Relaxed crystal structures

LuInGa2O6 (P-3m1), relaxed in HSE06:
{"group": "P-3m1", "cell": {"a": 3.374, "c": 11.881}, "sites": [["Lu", "1a", 0, 0, 0], ["In", "1b", 0, 0, 0.5], ["Ga", "2d", "1/3", "2/3", 0.2508], ["O", "2c", 0, 0, 0.2497], ["O", "2d", "1/3", "2/3", 0.0887], ["O", "2d", "1/3", "2/3", 0.4143]]}

LuGaO3 (C2/m), relaxed in HSE06:
{"group": "C2/m", "cell": {"a": 13.187, "b": 3.302, "c": 6.098, "beta": 100.87}, "sites": [["Ga", "4i", 0.0917, 0, 0.2926], ["Lu", "4i", 0.3495, 0, 0.1881], ["O", "4i", 0.152, 0, 0.5869], ["O", "4i", 0.1728, 0, 0.0744], ["O", "4i", 0.4794, 0, 0.7539]]}

TlGaO2 (I-42d), relaxed in HSE06:
{"group": "I-42d", "cell": {"a": 5.683, "c": 8.024}, "sites": [["Ga", "4a", 0, 0, 0], ["Tl", "4b", 0, 0, 0.5], ["O", "8d", 0.1102, 0.25, 0.125]]}

TlGaO2 (R32), relaxed in HSE06:
{"group": "R32", "cell": {"a": 5.492, "c": 14.572}, "sites": [["Ga", "6c", 0, 0, 0.1259], ["Tl", "6c", 0, 0, 0.378], ["O", "3a", 0, 0, 0], ["O", "9e", 0.3614, 0, 0.5]]}
